Relaxed structures: C2/m BaBiO3(10-1) on P21/c SrBiO3(10-1)

1 cell of BaBiO3(10-1) on 1 of SrBiO3(10-1), with [010] along [010]; the film is strained by −0.2% and −2.0% in the plane and +0.9% along its normal. The learned potential PET-MAD placed the film on the substrate, for up to three pairs of terminations. DFT then relaxed up to 6 Å on each side of the interface, with the rest of the substrate held and the rest of the film rigid, and the same atoms of each slab alone.

The interface (16 Ba, 32 Bi, 96 O and 16 Sr atoms), relaxed in r2SCAN+rVV10:
160
Lattice="6.1206 0 0 0 8.4787 0 0 0 61.44" pbc="T T F"
O 4.237 8.45 6.679
O 0.944 8.107 7.022
Sr 5.795 1.707 7.392
O 2.297 2.08 7.817
Bi 2.766 4.231 7.913
Sr 5.494 6.578 7.903
Bi 2.673 8.473 7.94
O 4.806 3.989 8.215
O 3.13 6.495 8.546
O 4.906 0.515 9.305
O 2.175 4.09 9.933
O 1.927 0.254 9.964
O 0.154 6.453 10.302
Sr 3.383 2.09 10.81
Bi 6.116 0.008 10.902
Bi 0.111 4.245 10.882
Sr 2.767 6.399 10.964
O 5.951 2.029 11.52
O 4.365 7.989 11.998
O 4.231 4.676 12.142
O 1.17 8.041 12.61
O 1.305 4.729 12.753
O 2.805 2.22 13.243
Sr 5.811 6.366 13.782
Bi 3.06 0 13.86
Sr 0.31 2.113 13.938
Bi 3.06 4.239 13.86
O 3.316 6.259 14.476
O 4.816 3.75 14.967
O 4.95 0.437 15.11
O 1.89 3.802 15.578
O 1.756 0.489 15.721
O 0.255 6.46 16.211
Bi 0 0 16.828
Sr 3.37 2.127 16.75
Bi 0 4.239 16.828
Sr 2.75 6.352 16.906
O 5.865 2.019 17.445
O 4.365 7.989 17.935
O 4.231 4.677 18.078
O 1.17 8.042 18.546
O 1.305 4.729 18.69
O 2.805 2.22 19.18
Sr 5.811 6.366 19.719
Bi 3.06 0 19.797
Bi 3.06 4.239 19.797
Sr 0.31 2.113 19.874
O 3.316 6.259 20.413
O 4.816 3.75 20.903
O 4.95 0.437 21.047
O 1.89 3.802 21.515
O 1.756 0.489 21.658
O 0.255 6.46 22.148
Sr 3.37 2.127 22.687
Bi 0 0 22.765
Bi 0 4.239 22.765
Sr 2.75 6.352 22.842
O 5.865 2.019 23.381
O 4.365 7.989 23.872
O 4.231 4.677 24.015
O 1.17 8.042 24.483
O 1.311 4.748 24.627
O 2.79 2.225 25.101
Sr 5.801 6.381 25.636
Bi 3.054 4.239 25.726
Bi 3.056 8.476 25.731
Sr 0.306 2.103 25.812
O 3.33 6.241 26.38
O 4.781 3.72 26.831
O 4.959 0.392 26.958
O 1.882 3.78 27.44
O 1.773 0.523 27.56
O 0.326 6.479 28.056
Sr 3.367 2.131 28.647
Bi 0.034 0.001 28.659
Bi 0.023 4.252 28.652
Sr 2.824 6.345 28.828
O 5.9 2.036 29.193
O 4.451 8.041 29.849
O 4.319 4.639 30.087
O 1.284 8.088 30.343
O 1.379 4.657 30.429
O 2.952 2.226 31.135
Bi 3.015 0.012 31.707
Bi 3.016 4.248 31.713
Ba 0.06 2.131 31.8
Ba 5.946 6.356 31.756
O 3.077 6.293 32.226
O 4.597 3.919 33.103
O 4.697 0.327 33.344
O 1.661 3.874 33.308
O 1.564 0.369 33.415
O 0.044 6.454 34.408
Ba 3.123 2.125 34.834
Bi 0.021 0.018 34.856
Bi 0.027 4.248 34.856
Ba 3.057 6.387 34.879
O 6.11 2.053 35.344
O 1.49 8.164 36.34
O 4.638 8.167 36.338
O 1.578 4.591 36.483
O 4.553 4.585 36.484
O 3.062 2.239 37.494
Ba 0.004 6.377 37.941
Bi 3.065 0.025 37.975
Ba 0.004 2.154 38.008
Bi 3.065 4.265 37.975
O 3.067 6.293 38.453
O 1.577 3.945 39.465
O 4.55 3.942 39.467
O 1.492 0.364 39.611
O 4.638 0.369 39.61
O 0.002 6.496 40.62
Bi 0.005 0.044 41.102
Ba 3.065 2.155 41.068
Bi 0.004 4.283 41.102
Ba 3.065 6.411 41.135
O 0.007 2.071 41.58
O 1.49 8.199 42.594
O 4.638 8.202 42.592
O 1.578 4.626 42.737
O 4.553 4.621 42.738
O 3.062 2.274 43.747
Bi 3.065 0.061 44.229
Bi 3.065 4.301 44.228
Ba 0.004 6.412 44.195
Ba 0.004 2.189 44.261
O 3.067 6.328 44.707
O 1.577 3.98 45.719
O 4.55 3.977 45.721
O 1.492 0.399 45.865
O 4.638 0.405 45.864
O 0.002 6.531 46.874
Ba 3.065 2.191 47.322
Bi 0.005 0.079 47.355
Bi 0.004 4.318 47.355
Ba 3.065 6.447 47.388
O 0.007 2.106 47.834
O 1.49 8.234 48.848
O 4.638 8.238 48.846
O 1.578 4.662 48.991
O 4.553 4.656 48.992
O 2.987 2.313 50.067
Ba 6.107 6.413 50.449
Bi 2.973 0.086 50.534
Ba 6.112 2.29 50.545
Bi 3.052 4.354 50.456
O 3.114 6.389 50.881
O 1.05 0.156 51.796
O 4.548 4.009 51.915
O 1.514 4.18 51.897
O 4.164 0.26 52.759
O 5.89 6.37 53.074
O 0.119 2.288 53.453
Bi 6.054 0.098 53.584
Bi 6.043 4.359 53.637
Ba 3.027 6.26 53.572
Ba 2.948 2.552 53.709
O 4.37 4.399 54.742
O 1.558 4.538 54.766

The strained slab of C2/m BaBiO3(10-1) alone (16 Ba, 16 Bi and 48 O atoms), relaxed in r2SCAN+rVV10:
80
Lattice="6.1206 0 0 0 8.4787 0 0 0 38.4" pbc="T T F"
O 4.643 8.302 7.087
O 1.335 8.449 7.126
Ba 6.038 1.816 8.187
Bi 3.013 8.476 8.213
Bi 3.028 4.262 8.275
Ba 0 6.576 8.318
O 3.184 2.071 8.447
O 2.851 6.458 8.776
O 1.127 4.111 9.053
O 4.563 0.142 9.967
O 1.488 0.293 9.957
O 4.122 4.201 10.074
O 0.04 6.428 11.004
Ba 3.036 2.055 11.315
Bi 6.021 4.269 11.354
Ba 3.042 6.431 11.406
Bi 6.108 8.472 11.414
O 6.047 2.037 11.792
O 1.491 8.172 12.875
O 4.639 8.175 12.873
O 1.579 4.599 13.019
O 4.554 4.594 13.02
O 3.064 2.247 14.029
Bi 3.066 0.034 14.51
Ba 0.006 2.162 14.543
Bi 3.066 4.274 14.51
Ba 0.006 6.385 14.476
O 3.069 6.301 14.988
O 1.579 3.953 16
O 4.552 3.95 16.002
O 1.494 0.372 16.146
O 4.64 0.377 16.146
O 0.003 6.504 17.156
Bi 0.006 0.052 17.637
Ba 3.066 2.163 17.603
Bi 0.006 4.291 17.637
Ba 3.066 6.419 17.67
O 0.009 2.079 18.115
O 1.491 8.207 19.129
O 4.639 8.21 19.127
O 1.579 4.635 19.273
O 4.554 4.629 19.273
O 3.064 2.282 20.283
Ba 0.006 6.421 20.73
Bi 3.066 0.069 20.764
Ba 0.006 2.198 20.797
Bi 3.066 4.309 20.764
O 3.069 6.336 21.242
O 1.579 3.989 22.254
O 4.552 3.986 22.256
O 1.494 0.407 22.4
O 4.64 0.413 22.399
O 0.003 6.539 23.41
Bi 0.006 0.087 23.891
Ba 3.066 2.199 23.857
Bi 0.006 4.326 23.891
Ba 3.066 6.455 23.924
O 0.009 2.115 24.369
O 1.491 8.242 25.383
O 4.639 8.246 25.381
O 1.579 4.67 25.526
O 4.554 4.664 25.527
O 2.989 2.322 26.602
Bi 3.053 4.363 26.991
Ba 6.109 6.421 26.985
Bi 2.975 0.094 27.07
Ba 6.113 2.298 27.08
O 3.116 6.398 27.416
O 1.051 0.164 28.331
O 4.55 4.017 28.45
O 1.515 4.189 28.432
O 4.166 0.269 29.294
O 5.891 6.378 29.609
O 0.121 2.296 29.988
Bi 6.055 0.107 30.119
Ba 3.029 6.268 30.108
Ba 2.95 2.561 30.244
Bi 6.044 4.368 30.172
O 4.372 4.407 31.277
O 1.56 4.546 31.301

The interface (16 Ba, 32 Bi, 96 O and 16 Sr atoms), relaxed in r2SCAN+rVV10:
160
Lattice="6.1206 0 0 0 8.4787 0 0 0 61.44" pbc="T T F"
O 0.703 8.381 6.854
O 0.891 4.292 7.017
O 3.132 2.191 7.187
Sr 5.752 2.084 7.407
Bi 2.608 0.007 7.57
Sr 5.74 6.345 7.709
Bi 2.75 4.156 7.847
O 3.154 6.234 7.926
O 4.709 3.959 8.78
O 4.912 0.44 9.061
O 1.909 0.308 9.588
O 2.045 3.902 9.752
O 0.263 6.437 10.065
Sr 3.413 2.017 10.613
Bi 0.009 8.467 10.648
Bi 6.114 4.207 10.668
Sr 2.778 6.349 10.699
O 5.944 2.007 11.284
O 4.365 7.989 11.77
O 4.231 4.676 11.913
O 1.17 8.041 12.381
O 1.305 4.729 12.525
O 2.805 2.22 13.015
Bi 3.06 0 13.631
Bi 3.06 4.239 13.631
Sr 5.811 6.366 13.554
Sr 0.31 2.113 13.709
O 3.316 6.259 14.248
O 4.816 3.75 14.738
O 4.95 0.437 14.881
O 1.89 3.802 15.35
O 1.756 0.489 15.493
O 0.255 6.46 15.983
Sr 3.37 2.127 16.522
Bi 0 0 16.6
Bi 0 4.239 16.6
Sr 2.75 6.352 16.677
O 5.865 2.019 17.216
O 4.365 7.989 17.706
O 4.231 4.677 17.85
O 1.17 8.042 18.318
O 1.305 4.729 18.461
O 2.805 2.22 18.951
Sr 5.811 6.366 19.49
Bi 3.06 0 19.568
Sr 0.31 2.113 19.646
Bi 3.06 4.239 19.568
O 3.316 6.259 20.185
O 4.816 3.75 20.675
O 4.95 0.437 20.818
O 1.89 3.802 21.286
O 1.756 0.489 21.43
O 0.255 6.46 21.92
Bi 0 0 22.536
Sr 3.37 2.127 22.459
Bi 0 4.239 22.536
Sr 2.75 6.352 22.614
O 5.865 2.019 23.153
O 4.365 7.989 23.643
O 4.231 4.677 23.786
O 1.342 4.776 24.28
O 1.17 8.042 24.255
O 2.8 2.22 24.854
Sr 5.815 6.293 25.383
Bi 3.042 0.025 25.465
Bi 3.039 4.248 25.47
Sr 0.266 2.118 25.65
O 3.297 6.298 26.002
O 4.836 3.82 26.575
O 4.76 0.362 27.011
O 1.764 3.842 27.035
O 1.61 0.529 27.388
O 0.212 6.426 27.797
Sr 3.201 2.318 28.373
Sr 2.865 6.496 28.395
Bi 5.919 4.427 28.576
Bi 6.101 8.415 28.584
O 3.956 4.57 29.275
O 5.5 1.749 29.43
O 4.766 7.462 30.022
O 1.464 7.772 30.055
O 2.177 2.371 30.572
O 0.531 5.066 30.773
Bi 0.302 2.506 31.451
Bi 0.153 6.947 31.569
Ba 3.181 4.623 31.735
Ba 3.29 0.449 31.798
O 0.04 0.485 32.214
O 4.797 6.498 32.992
O 1.659 6.633 33.008
O 4.542 2.914 33.332
O 1.503 2.924 33.392
O 3.094 0.572 34.43
Ba 0.046 4.715 34.722
Ba 0.068 0.592 34.82
Bi 3.102 2.639 34.787
Bi 3.12 6.866 34.805
O 3.052 4.678 35.277
O 1.642 2.315 36.267
O 4.615 2.319 36.265
O 1.554 7.221 36.41
O 4.7 7.216 36.411
O 0.07 4.869 37.42
Ba 3.128 0.529 37.868
Bi 0.067 2.656 37.901
Ba 3.128 4.785 37.934
Bi 0.067 6.896 37.901
O 0.065 0.444 38.38
O 1.555 6.576 39.392
O 4.703 6.572 39.394
O 1.64 2.994 39.538
O 4.614 3 39.537
O 3.13 0.648 40.547
Bi 3.127 2.674 41.028
Ba 0.068 4.786 40.995
Bi 3.128 6.913 41.028
Ba 0.067 0.563 41.061
O 3.125 4.701 41.507
O 1.642 2.351 42.521
O 4.615 2.354 42.519
O 1.554 7.257 42.664
O 4.7 7.251 42.665
O 0.07 4.905 43.674
Ba 3.128 0.564 44.121
Bi 0.067 2.692 44.155
Ba 3.128 4.82 44.188
Bi 0.067 6.931 44.155
O 0.065 0.48 44.633
O 1.555 6.611 45.645
O 4.703 6.608 45.648
O 1.64 3.03 45.792
O 4.614 3.035 45.791
O 3.13 0.683 46.801
Ba 0.068 4.821 47.248
Ba 0.067 0.598 47.315
Bi 3.127 2.71 47.282
Bi 3.128 6.949 47.282
O 3.125 4.737 47.76
O 1.642 2.386 48.775
O 4.615 2.389 48.772
O 1.554 7.292 48.918
O 4.7 7.287 48.919
O 0.16 4.956 49.967
Ba 3.112 0.569 50.414
Bi 0.015 2.741 50.391
Ba 3.122 5.003 50.403
Bi 0.077 6.988 50.423
O 0.037 0.556 50.797
O 4.141 2.926 51.633
O 1.774 6.808 51.778
O 4.806 6.694 51.921
O 1.175 2.9 52.466
O 2.858 0.711 53.224
Bi 3.07 2.773 53.394
Ba 5.927 0.61 53.471
Ba 5.916 4.894 53.656
Bi 2.689 6.988 53.733
O 2.864 4.788 53.808
O 4.712 2.645 54.571
O 0.837 7.054 54.574

The strained slab of C2/m BaBiO3(10-1) alone (16 Ba, 16 Bi and 48 O atoms), relaxed in r2SCAN+rVV10:
80
Lattice="6.1206 0 0 0 8.4787 0 0 0 38.4" pbc="T T F"
O 2.357 2.568 7.224
O 4.615 6.972 7.226
Bi 0.498 2.622 8.048
O 0.311 4.82 8.069
Ba 3.404 4.722 8.171
Ba 3.386 0.53 8.343
Bi 0.124 6.847 8.406
O 0.337 0.431 8.615
O 2.019 6.732 9.299
O 4.522 2.902 9.884
O 1.425 2.797 10.002
O 5.146 6.69 10.156
O 3.156 0.57 11.006
Ba 0.09 0.577 11.377
Bi 3.118 2.623 11.373
Ba 0.082 4.611 11.38
Bi 3.19 6.876 11.407
O 3.036 4.658 11.828
O 1.639 2.323 12.876
O 4.612 2.326 12.873
O 1.55 7.229 13.019
O 4.696 7.224 13.02
O 0.066 4.877 14.029
Ba 3.124 0.536 14.476
Bi 0.064 2.664 14.51
Ba 3.124 4.792 14.543
Bi 0.064 6.904 14.51
O 0.061 0.452 14.988
O 1.551 6.583 16
O 4.699 6.58 16.003
O 1.636 3.002 16.147
O 4.611 3.007 16.146
O 3.127 0.655 17.156
Bi 3.124 2.682 17.637
Ba 0.064 4.793 17.603
Bi 3.124 6.921 17.637
Ba 0.064 0.571 17.67
O 3.121 4.709 18.115
O 1.639 2.358 19.129
O 4.612 2.362 19.127
O 1.55 7.264 19.273
O 4.696 7.259 19.274
O 0.066 4.912 20.283
Ba 3.124 0.572 20.73
Bi 0.064 2.699 20.764
Ba 3.124 4.828 20.797
Bi 0.064 6.939 20.764
O 0.061 0.487 21.242
O 1.551 6.619 22.254
O 4.699 6.615 22.256
O 1.636 3.037 22.4
O 4.611 3.043 22.4
O 3.127 0.691 23.41
Ba 0.064 0.606 23.924
Bi 3.124 2.717 23.891
Ba 0.064 4.829 23.857
Bi 3.124 6.956 23.891
O 3.121 4.744 24.369
O 1.639 2.394 25.383
O 4.612 2.397 25.381
O 1.55 7.3 25.527
O 4.696 7.294 25.527
O 0.156 4.964 26.576
Ba 3.108 0.576 27.023
Bi 0.011 2.749 26.999
Ba 3.118 5.01 27.012
Bi 0.073 6.996 27.032
O 0.034 0.564 27.405
O 4.138 2.933 28.242
O 1.771 6.816 28.387
O 4.803 6.702 28.53
O 1.172 2.908 29.075
O 2.854 0.719 29.833
Bi 3.066 2.781 30.003
Ba 5.923 0.618 30.079
Ba 5.912 4.901 30.265
Bi 2.686 6.996 30.341
O 2.861 4.795 30.417
O 4.708 2.652 31.18
O 0.833 7.061 31.182

The interface (16 Ba, 32 Bi, 96 O and 16 Sr atoms), relaxed in r2SCAN+rVV10:
160
Lattice="6.1206 0 0 0 8.4787 0 0 0 61.44" pbc="T T F"
O 4.237 8.45 6.652
O 0.944 8.107 6.995
Sr 5.795 1.707 7.365
O 2.297 2.08 7.789
Bi 2.766 4.231 7.886
Sr 5.494 6.578 7.876
Bi 2.673 8.473 7.913
O 4.806 3.989 8.188
O 3.13 6.495 8.518
O 4.906 0.515 9.278
O 1.927 0.254 9.937
O 2.175 4.09 9.906
O 0.154 6.453 10.275
Sr 3.383 2.09 10.782
Bi 6.116 0.008 10.875
Bi 0.111 4.245 10.854
Sr 2.767 6.399 10.937
O 5.951 2.029 11.493
O 4.365 7.989 11.971
O 4.231 4.676 12.114
O 1.17 8.041 12.582
O 1.305 4.729 12.726
O 2.805 2.22 13.216
Bi 3.06 0 13.833
Bi 3.06 4.239 13.833
Sr 5.811 6.366 13.755
Sr 0.31 2.113 13.91
O 3.316 6.259 14.449
O 4.816 3.75 14.939
O 4.95 0.437 15.083
O 1.89 3.802 15.551
O 1.756 0.489 15.694
O 0.255 6.46 16.184
Sr 3.37 2.127 16.723
Bi 0 0 16.801
Bi 0 4.239 16.801
Sr 2.75 6.352 16.878
O 5.865 2.019 17.418
O 4.365 7.989 17.908
O 4.231 4.677 18.051
O 1.17 8.042 18.519
O 1.305 4.729 18.663
O 2.805 2.22 19.152
Sr 5.811 6.366 19.692
Bi 3.06 0 19.769
Sr 0.31 2.113 19.847
Bi 3.06 4.239 19.769
O 3.316 6.259 20.386
O 4.816 3.75 20.876
O 4.95 0.437 21.019
O 1.89 3.802 21.488
O 1.756 0.489 21.631
O 0.255 6.46 22.121
Bi 0 0 22.738
Sr 3.37 2.127 22.66
Bi 0 4.239 22.738
Sr 2.75 6.352 22.815
O 5.865 2.019 23.354
O 4.365 7.989 23.844
O 4.231 4.677 23.988
O 1.377 4.739 24.538
O 1.17 8.042 24.456
O 2.873 2.227 25.186
Sr 5.828 6.343 25.525
Bi 3.077 4.254 25.701
Sr 0.33 2.016 25.78
Bi 3.141 8.442 25.773
O 3.383 6.22 26.353
O 4.965 3.772 26.721
O 4.975 0.358 26.896
O 1.756 3.733 27.363
O 1.956 0.241 27.811
O 0.321 6.29 27.878
Sr 3.362 2.236 28.564
Bi 0.002 4.318 28.559
Sr 2.93 6.377 28.815
Bi 0.1 8.334 28.77
O 6.114 2.311 29.204
O 4.263 4.405 29.376
O 1.322 4.983 30.114
O 4.811 6.812 30.625
O 1.391 7.74 30.65
O 2.58 2.144 30.852
Bi 0.639 2.082 31.583
Bi 0.367 6.173 31.692
Ba 3.512 4.266 31.918
Ba 3.469 8.432 32.16
O 0.098 4.073 32.263
O 1.935 6.341 33.102
O 5.207 6.543 33.429
O 4.837 1.743 33.59
O 1.716 1.775 33.584
O 3.353 4.081 34.623
Ba 0.3 4.063 34.915
Bi 3.351 2.03 34.99
Bi 3.406 6.232 35.008
Ba 0.319 8.419 34.974
O 3.256 8.452 35.408
O 1.876 2.337 36.469
O 4.849 2.333 36.467
O 1.788 5.909 36.613
O 4.934 5.915 36.614
O 0.304 8.261 37.623
Bi 0.301 1.996 38.104
Ba 3.361 4.123 38.07
Bi 0.301 6.234 38.104
Ba 3.361 8.346 38.137
O 0.298 4.207 38.582
O 1.788 6.555 39.594
O 4.936 6.558 39.596
O 1.873 1.658 39.74
O 4.848 1.652 39.74
O 3.364 4.004 40.75
Bi 3.361 1.978 41.231
Bi 3.361 6.217 41.231
Ba 0.301 8.345 41.197
Ba 0.301 4.089 41.264
O 3.359 8.429 41.709
O 1.876 2.301 42.723
O 4.849 2.298 42.721
O 1.788 5.874 42.867
O 4.934 5.879 42.867
O 0.304 8.226 43.877
Ba 3.361 4.088 44.324
Bi 0.301 1.96 44.358
Bi 0.301 6.199 44.358
Ba 3.361 8.31 44.391
O 0.298 4.172 44.836
O 1.788 6.52 45.848
O 4.936 6.523 45.85
O 1.873 1.622 45.994
O 4.848 1.617 45.994
O 3.364 3.969 47.004
Bi 3.361 1.942 47.485
Ba 0.301 4.053 47.518
Bi 3.361 6.182 47.485
Ba 0.301 8.309 47.451
O 3.359 8.394 47.963
O 1.876 2.266 48.977
O 4.849 2.263 48.975
O 1.788 5.838 49.12
O 4.934 5.844 49.121
O 0.394 8.175 50.17
Bi 0.248 1.911 50.593
Ba 3.345 4.083 50.617
Bi 0.311 6.142 50.626
Ba 3.356 8.128 50.606
O 0.271 4.095 50.999
O 4.375 1.726 51.836
O 2.008 6.322 51.98
O 5.04 6.436 52.124
O 1.409 1.751 52.669
O 3.091 3.941 53.427
Bi 3.303 1.879 53.597
Ba 0.04 4.042 53.673
Bi 2.923 6.142 53.935
Ba 0.029 8.237 53.859
O 3.098 8.343 54.011
O 4.946 2.007 54.773
O 1.071 6.077 54.776
